Relaxed structures: P63/mmc WSe2(0001) on Cmcm DyCl3(001)

12 cells of WSe2(0001) on 5 of DyCl3(001), with [01-10] along [510]; the film is strained by +3.2% and −4.6% in the plane and +0.9% along its normal. The learned potential PET-MAD placed the film on the substrate, for up to three pairs of terminations. DFT then relaxed up to 6 Å on each side of the interface, with the rest of the substrate held and the rest of the film rigid, and the same atoms of each slab alone.

The interface (75 Cl, 25 Dy, 96 Se and 48 W atoms), relaxed in r2SCAN+rVV10:
244
Lattice="-9.4423 -5.8993 0 9.4423 -5.8993 0 0 0 60.48" pbc="T T F"
Cl -5.667 -7.93 6.88
Cl -1.891 -7.93 6.88
Cl 1.886 -7.93 6.88
Cl 5.663 -7.93 6.88
Cl -0.002 -2.031 6.88
Cl -7.555 -4.896 8.419
Cl -3.779 -4.896 8.419
Cl -0.002 -4.896 8.419
Cl 3.775 -4.896 8.419
Cl 7.552 -4.896 8.419
Dy -3.781 -8.891 8.554
Dy -0.004 -8.891 8.554
Dy 3.773 -8.891 8.554
Dy -1.892 -2.992 8.554
Dy 1.885 -2.992 8.554
Cl -5.667 -7.62 10.097
Cl -1.89 -7.62 10.097
Cl 1.886 -7.62 10.097
Cl 5.663 -7.62 10.097
Cl -0.002 -1.72 10.097
Cl 0.001 -10.062 11.212
Cl -5.664 -4.163 11.212
Cl -1.887 -4.163 11.212
Cl 1.89 -4.163 11.212
Cl 5.667 -4.163 11.212
Dy -1.889 -8.768 12.78
Dy 1.889 -8.768 12.78
Cl -7.554 -6.913 12.78
Cl -3.777 -6.913 12.78
Cl 0 -6.913 12.78
Cl 3.777 -6.913 12.78
Cl 7.554 -6.913 12.78
Dy -3.777 -2.869 12.78
Dy 0 -2.869 12.78
Dy 3.777 -2.869 12.78
Cl 0 -10.056 14.332
Cl -5.665 -4.157 14.332
Cl -1.889 -4.157 14.332
Cl 1.888 -4.157 14.332
Cl 5.665 -4.157 14.332
Cl -5.665 -7.641 15.459
Cl -1.889 -7.641 15.459
Cl 1.889 -7.641 15.459
Cl 5.665 -7.641 15.459
Cl 0 -1.742 15.459
Dy -3.777 -8.929 17.012
Dy 0 -8.929 17.012
Dy 3.777 -8.929 17.012
Cl -7.554 -4.886 17.012
Cl -3.777 -4.886 17.012
Cl 0 -4.886 17.012
Cl 3.777 -4.886 17.012
Cl 7.554 -4.886 17.012
Dy -1.889 -3.03 17.012
Dy 1.889 -3.03 17.012
Cl -5.665 -7.641 18.564
Cl -1.889 -7.641 18.564
Cl 1.889 -7.641 18.564
Cl 5.665 -7.641 18.564
Cl 0 -1.742 18.564
Cl 0 -10.056 19.691
Cl -5.665 -4.157 19.691
Cl -1.889 -4.157 19.691
Cl 1.888 -4.157 19.691
Cl 5.665 -4.157 19.691
Dy -1.889 -8.768 21.243
Dy 1.889 -8.768 21.243
Cl -7.554 -6.913 21.243
Cl -3.777 -6.913 21.243
Cl 0 -6.913 21.243
Cl 3.777 -6.913 21.243
Cl 7.554 -6.913 21.243
Dy -3.777 -2.869 21.243
Dy 0 -2.869 21.243
Dy 3.777 -2.869 21.243
Cl 0.002 -10.056 22.815
Cl 1.887 -4.152 22.819
Cl 5.665 -4.159 22.814
Cl -5.663 -4.148 22.822
Cl -1.888 -4.145 22.824
Cl -5.661 -7.606 23.888
Cl -1.889 -7.61 23.893
Cl 1.88 -7.605 23.886
Cl 5.659 -7.596 23.879
Cl 0.002 -1.697 23.88
Dy -3.778 -8.873 25.448
Dy 0 -8.87 25.45
Dy 3.776 -8.835 25.454
Dy -1.891 -2.918 25.456
Dy 1.886 -2.942 25.452
Cl -7.541 -4.86 25.636
Cl 3.763 -4.864 25.631
Cl 7.555 -4.882 25.618
Cl -3.772 -4.83 25.658
Cl -0.012 -4.833 25.656
Cl -1.891 -7.877 27.081
Cl -5.656 -7.846 27.073
Cl 1.877 -7.838 27.075
Cl 5.658 -7.788 27.069
Cl 0.006 -1.894 27.067
Se -3.516 -9.318 30.277
Se -0.359 -9.319 30.278
Se 2.793 -9.325 30.289
Se -8.229 -6.369 30.28
Se -5.082 -6.361 30.292
Se -1.939 -6.357 30.297
Se 1.206 -6.362 30.29
Se 4.353 -6.371 30.278
Se 7.505 -6.374 30.272
Se -3.508 -3.432 30.299
Se -0.37 -3.431 30.298
Se 2.773 -3.425 30.287
W -1.938 -10.33 31.946
W 1.211 -10.33 31.955
W -6.659 -7.379 31.956
W -3.511 -7.379 31.958
W -0.365 -7.379 31.958
W 2.783 -7.379 31.955
W 5.93 -7.379 31.952
W -5.084 -4.43 31.972
W -1.938 -4.43 31.978
W 1.208 -4.43 31.969
W 4.356 -4.431 31.953
W -0.364 -1.48 31.952
Se -3.51 -9.324 33.623
Se -0.367 -9.324 33.624
Se 2.778 -9.317 33.634
Se -8.234 -6.369 33.627
Se -5.086 -6.375 33.636
Se -1.938 -6.377 33.639
Se 1.21 -6.374 33.635
Se 4.358 -6.369 33.626
Se 7.504 -6.366 33.621
Se -3.514 -3.411 33.642
Se -0.362 -3.412 33.641
Se 2.788 -3.419 33.632
Se -1.943 -10.374 36.856
Se 1.204 -10.374 36.856
Se -6.664 -7.424 36.856
Se -3.517 -7.424 36.856
Se -0.369 -7.424 36.856
Se 2.778 -7.424 36.856
Se 5.926 -7.424 36.856
Se -5.09 -4.475 36.856
Se -1.943 -4.475 36.856
Se 1.204 -4.475 36.856
Se 4.352 -4.475 36.856
Se -0.369 -1.525 36.856
W -3.517 -9.364 38.532
W -0.369 -9.364 38.532
W 2.778 -9.364 38.532
W -8.238 -6.414 38.532
W -5.09 -6.414 38.532
W -1.943 -6.414 38.532
W 1.204 -6.414 38.532
W 4.352 -6.414 38.532
W 7.499 -6.414 38.532
W -3.517 -3.465 38.532
W -0.369 -3.465 38.532
W 2.778 -3.465 38.532
Se -1.943 -10.373 40.208
Se 1.205 -10.373 40.208
Se -6.664 -7.424 40.208
Se -3.517 -7.424 40.208
Se -0.369 -7.424 40.208
Se 2.778 -7.424 40.208
Se 5.926 -7.424 40.208
Se -5.09 -4.474 40.208
Se -1.943 -4.474 40.208
Se 1.205 -4.474 40.208
Se 4.352 -4.474 40.208
Se -0.369 -1.525 40.208
Se -3.502 -9.365 43.451
Se -0.354 -9.365 43.451
Se 2.793 -9.365 43.451
Se -8.223 -6.415 43.451
Se -5.075 -6.415 43.451
Se -1.928 -6.415 43.451
Se 1.219 -6.415 43.451
Se 4.367 -6.415 43.451
Se 7.514 -6.415 43.451
Se -3.502 -3.466 43.451
Se -0.354 -3.466 43.451
Se 2.793 -3.466 43.451
W -1.928 -10.375 45.127
W 1.219 -10.375 45.127
W -6.649 -7.426 45.127
W -3.502 -7.426 45.127
W -0.355 -7.426 45.127
W 2.793 -7.426 45.127
W 5.94 -7.426 45.127
W -5.076 -4.476 45.127
W -1.928 -4.476 45.127
W 1.219 -4.476 45.127
W 4.367 -4.476 45.127
W -0.355 -1.526 45.127
Se -3.502 -9.366 46.803
Se -0.354 -9.366 46.803
Se 2.793 -9.366 46.803
Se -8.223 -6.416 46.803
Se -5.075 -6.417 46.803
Se -1.928 -6.417 46.803
Se 1.22 -6.417 46.803
Se 4.367 -6.417 46.803
Se 7.515 -6.417 46.803
Se -3.501 -3.467 46.803
Se -0.354 -3.467 46.803
Se 2.793 -3.467 46.803
Se -1.923 -10.416 50.138
Se 1.224 -10.416 50.138
Se -6.644 -7.467 50.138
Se -3.497 -7.467 50.138
Se -0.349 -7.467 50.138
Se 2.798 -7.467 50.138
Se 5.946 -7.467 50.138
Se -5.07 -4.517 50.138
Se -1.923 -4.517 50.138
Se 1.224 -4.517 50.138
Se 4.372 -4.517 50.138
Se -0.349 -1.567 50.138
W -3.497 -9.404 51.808
W -0.349 -9.404 51.808
W 2.798 -9.404 51.808
W -8.218 -6.455 51.808
W -5.071 -6.454 51.808
W -1.923 -6.455 51.808
W 1.224 -6.455 51.808
W 4.372 -6.455 51.808
W 7.519 -6.455 51.808
W -3.497 -3.505 51.808
W -0.349 -3.505 51.808
W 2.798 -3.505 51.808
Se -1.92 -10.412 53.481
Se 1.227 -10.412 53.481
Se -6.641 -7.462 53.481
Se -3.494 -7.462 53.481
Se -0.347 -7.462 53.481
Se 2.801 -7.462 53.481
Se 5.948 -7.462 53.481
Se -5.068 -4.513 53.481
Se -1.92 -4.513 53.481
Se 1.227 -4.513 53.481
Se 4.375 -4.513 53.481
Se -0.347 -1.563 53.481

The strained slab of P63/mmc WSe2(0001) alone (96 Se and 48 W atoms), relaxed in r2SCAN+rVV10:
144
Lattice="-9.4423 -5.8993 0 9.4423 -5.8993 0 0 0 38.4" pbc="T T F"
Se -3.508 -9.305 7.54
Se -0.362 -9.306 7.54
Se 2.786 -9.306 7.54
Se -8.23 -6.357 7.54
Se -5.082 -6.356 7.54
Se -1.935 -6.355 7.541
Se 1.213 -6.356 7.54
Se 4.36 -6.356 7.54
Se 7.507 -6.356 7.54
Se -3.508 -3.407 7.54
Se -0.361 -3.407 7.54
Se 2.787 -3.407 7.54
W -1.937 -10.313 9.215
W 1.211 -10.313 9.214
W -6.658 -7.363 9.214
W -3.511 -7.363 9.215
W -0.363 -7.363 9.215
W 2.784 -7.364 9.215
W 5.932 -7.363 9.215
W -5.085 -4.414 9.215
W -1.936 -4.414 9.215
W 1.211 -4.414 9.215
W 4.359 -4.414 9.215
W -0.363 -1.464 9.215
Se -3.51 -9.303 10.887
Se -0.362 -9.303 10.886
Se 2.786 -9.303 10.885
Se -8.231 -6.354 10.886
Se -5.084 -6.353 10.886
Se -1.936 -6.353 10.886
Se 1.211 -6.353 10.886
Se 4.359 -6.353 10.886
Se 7.506 -6.353 10.886
Se -3.51 -3.404 10.886
Se -0.362 -3.404 10.886
Se 2.785 -3.403 10.886
Se -1.942 -10.374 14.235
Se 1.205 -10.374 14.235
Se -6.663 -7.425 14.235
Se -3.516 -7.425 14.235
Se -0.368 -7.425 14.235
Se 2.779 -7.425 14.235
Se 5.926 -7.425 14.235
Se -5.089 -4.475 14.235
Se -1.942 -4.475 14.235
Se 1.205 -4.475 14.235
Se 4.353 -4.475 14.235
Se -0.368 -1.526 14.235
W -3.516 -9.364 15.911
W -0.368 -9.364 15.911
W 2.779 -9.364 15.911
W -8.237 -6.415 15.911
W -5.089 -6.415 15.911
W -1.942 -6.415 15.911
W 1.205 -6.415 15.911
W 4.353 -6.415 15.911
W 7.5 -6.415 15.911
W -3.516 -3.465 15.911
W -0.368 -3.465 15.911
W 2.779 -3.465 15.911
Se -1.942 -10.374 17.587
Se 1.206 -10.374 17.587
Se -6.663 -7.424 17.587
Se -3.516 -7.424 17.587
Se -0.368 -7.424 17.587
Se 2.779 -7.424 17.587
Se 5.927 -7.424 17.587
Se -5.089 -4.475 17.587
Se -1.942 -4.475 17.587
Se 1.206 -4.475 17.587
Se 4.353 -4.475 17.587
Se -0.368 -1.525 17.587
Se -3.501 -9.366 20.83
Se -0.353 -9.366 20.83
Se 2.794 -9.366 20.83
Se -8.222 -6.416 20.83
Se -5.074 -6.416 20.83
Se -1.927 -6.416 20.83
Se 1.22 -6.416 20.83
Se 4.368 -6.416 20.83
Se 7.515 -6.416 20.83
Se -3.501 -3.466 20.83
Se -0.353 -3.466 20.83
Se 2.794 -3.466 20.83
W -1.927 -10.376 22.506
W 1.22 -10.376 22.506
W -6.649 -7.426 22.506
W -3.501 -7.426 22.506
W -0.354 -7.426 22.506
W 2.794 -7.426 22.506
W 5.941 -7.426 22.506
W -5.075 -4.476 22.506
W -1.927 -4.476 22.506
W 1.22 -4.476 22.506
W 4.367 -4.476 22.506
W -0.354 -1.527 22.506
Se -3.5 -9.367 24.183
Se -0.353 -9.367 24.183
Se 2.794 -9.367 24.183
Se -8.222 -6.417 24.183
Se -5.074 -6.417 24.183
Se -1.927 -6.417 24.183
Se 1.221 -6.417 24.183
Se 4.368 -6.417 24.183
Se 7.516 -6.417 24.183
Se -3.5 -3.467 24.183
Se -0.353 -3.467 24.183
Se 2.794 -3.467 24.183
Se -1.922 -10.417 27.517
Se 1.225 -10.417 27.517
Se -6.643 -7.467 27.517
Se -3.496 -7.467 27.517
Se -0.348 -7.467 27.517
Se 2.799 -7.467 27.517
Se 5.947 -7.467 27.517
Se -5.069 -4.518 27.517
Se -1.922 -4.518 27.517
Se 1.225 -4.518 27.517
Se 4.373 -4.518 27.517
Se -0.348 -1.568 27.517
W -3.496 -9.405 29.187
W -0.348 -9.405 29.187
W 2.799 -9.405 29.187
W -8.217 -6.455 29.187
W -5.07 -6.455 29.187
W -1.922 -6.455 29.187
W 1.225 -6.455 29.187
W 4.373 -6.455 29.187
W 7.52 -6.455 29.187
W -3.496 -3.505 29.187
W -0.348 -3.505 29.187
W 2.799 -3.505 29.187
Se -1.919 -10.412 30.86
Se 1.228 -10.412 30.86
Se -6.64 -7.463 30.86
Se -3.493 -7.463 30.86
Se -0.346 -7.463 30.86
Se 2.802 -7.463 30.86
Se 5.949 -7.463 30.86
Se -5.067 -4.513 30.86
Se -1.919 -4.513 30.86
Se 1.228 -4.513 30.86
Se 4.375 -4.513 30.86
Se -0.346 -1.563 30.86
